Relaxed structures: PbTiO3/SrSnO3 on AgNbO3(001)

Each layer is strained to the substrate's lattice, and an alloy is one ordered cell. In a superlattice, the layers' middles were held while the interfaces relaxed.

A superlattice of the two layers (O72Pb11Sn13Sr13Ti11), relaxed in r2SCAN:
120
Lattice="5.555 0 0 0 5.555 0 0 -0.0016 48.8014" pbc="T T T"
O 0.049 5.478 1.94
Pb 2.813 0.153 1.982
O 2.696 2.663 1.976
Pb 0.011 2.98 1.966
Ti 0.008 0.11 3.905
O 4.147 1.314 3.884
O 4.171 4.095 3.87
O 1.411 1.304 4.002
Ti 2.785 2.876 3.951
O 1.36 4.079 3.985
Pb 2.794 0.146 5.915
O 2.869 2.716 5.904
Pb 0.014 2.941 5.914
O 5.45 5.475 5.905
O 1.384 1.394 7.794
O 1.394 4.171 7.794
Ti 0 0 7.876
Ti 2.777 2.777 7.876
O 4.161 1.384 7.958
O 4.171 4.161 7.958
O 0.115 0 9.845
Pb 2.781 0 9.845
O 2.663 2.778 9.845
Pb 5.552 2.777 9.845
O 4.161 1.384 11.732
O 4.171 4.161 11.732
Ti 0 0 11.814
Ti 2.777 2.777 11.814
O 1.384 1.394 11.896
O 1.394 4.171 11.896
Pb 2.774 0 13.783
O 5.44 0 13.783
Pb 0.003 2.778 13.783
O 2.892 2.777 13.783
O 1.462 1.348 15.696
Ti 2.697 2.805 15.745
O 1.44 4.152 15.686
Ti 5.465 0.031 15.755
O 4.227 1.387 15.798
O 4.231 4.135 15.815
Pb 2.592 0.097 17.726
O 2.818 2.731 17.73
Pb 5.34 2.88 17.73
O 0.136 5.523 17.73
Ti 5.475 0.041 19.709
O 1.488 1.325 19.746
O 4.229 1.382 19.696
Ti 2.673 2.806 19.707
O 1.445 4.154 19.744
O 4.213 4.158 19.667
Sr 2.742 0.025 21.622
O 2.906 2.787 21.674
Pb 5.437 2.853 21.657
O 5.527 5.493 21.674
O 1.723 4.502 23.743
Sn 5.553 0.004 23.761
O 3.832 1.056 23.77
O 1.067 1.709 23.756
Sn 2.77 2.778 23.761
O 4.494 3.838 23.806
O 0.017 0.005 25.846
O 2.756 2.776 25.847
Sr 2.774 5.553 25.843
Sr 0.004 2.77 25.856
O 1.714 1.061 27.939
O 4.49 1.711 27.927
Sn 2.776 2.776 27.931
O 1.062 3.838 27.94
O 3.841 4.489 27.922
Sn 0 5.553 27.931
O 5.548 -0.001 30.015
O 2.783 2.778 30.015
Sr 5.553 2.774 30.015
Sr 2.779 5.552 30.014
Sn 0 -0.001 32.098
O 3.84 1.062 32.099
O 1.062 1.715 32.098
Sn 2.777 2.777 32.098
O 4.493 3.839 32.099
O 1.715 4.492 32.098
O 0.002 -0.001 34.186
Sr 2.777 -0.001 34.186
Sr 0 2.777 34.186
O 2.776 2.777 34.186
Sn 0 -0.001 36.274
O 1.715 1.061 36.275
O 4.493 1.715 36.273
Sn 2.777 2.777 36.274
O 1.062 3.839 36.275
O 3.84 4.492 36.273
Sr 2.778 -0.001 38.362
O 5.553 -0.001 38.362
Sr 0 2.777 38.362
O 2.779 2.777 38.362
Sn 0.001 0.002 40.447
O 1.061 1.717 40.439
Sn 2.776 2.779 40.444
O 1.716 4.495 40.439
O 3.841 1.065 40.454
O 4.49 3.843 40.453
O 0.025 -0.001 42.531
Sr 2.771 0.008 42.531
Sr 0.005 2.787 42.531
O 2.75 2.777 42.528
Sn 5.55 0.006 44.617
O 1.712 1.066 44.644
O 4.498 1.723 44.589
Sn 2.779 2.781 44.605
O 1.064 3.848 44.644
O 3.836 4.5 44.592
Sr 2.781 0 46.718
O 5.494 0 46.713
O 2.832 2.774 46.671
Sr 5.552 2.791 46.715
O 1.162 1.53 48.633
O 1.529 4.373 48.643
Ti 0.013 0.021 48.677
O 3.98 1.127 48.731
Sn 2.778 2.783 48.725
O 4.408 3.978 48.729
